Relaxed structures from a DFT study of a free-standing (001) film of 2 cation layers cut from monoclinic (P21/c) ZrO2; bare

They can include metastable forms, forms that only their symmetry keeps from distorting, and reference structures, such as a clean host or a free molecule. Many lattices were held, and may come from another functional. Learned potentials proposed many of the starting structures, and made any amorphous part.

A film (8 O and 4 Zr atoms), relaxed in r2SCAN+rVV10:
12
Lattice="5.1297 0 0 0 5.2336 0 0 0 18.8" pbc="T T F"
O 4.131 1.618 7.007
O 1.343 4.236 7.407
Zr 2.917 0.307 7.899
Zr 0.162 2.812 8.223
O 1.67 1.56 8.693
O 3.674 3.975 9.072
O 4.178 1.297 9.579
O 0.842 3.544 10.241
Zr 2.542 2.305 10.561
Zr 4.46 4.832 10.819
O 2.541 0.597 11.423
O 3.638 3.39 11.793

A film (8 O and 4 Zr atoms), relaxed in r2SCAN+rVV10:
12
Lattice="5.1297 0 0 0 5.2336 0 0 0 18.5" pbc="T T F"
O 4.209 1.636 7.016
O 1.644 4.252 7.016
Zr 2.969 0.359 7.872
Zr 0.404 2.976 7.872
O 1.513 1.494 8.686
O 4.078 4.11 8.686
O 3.755 1.132 9.814
O 1.19 3.749 9.814
Zr 2.299 2.267 10.628
Zr 4.864 4.883 10.628
O 1.059 0.989 11.484
O 3.624 3.606 11.484
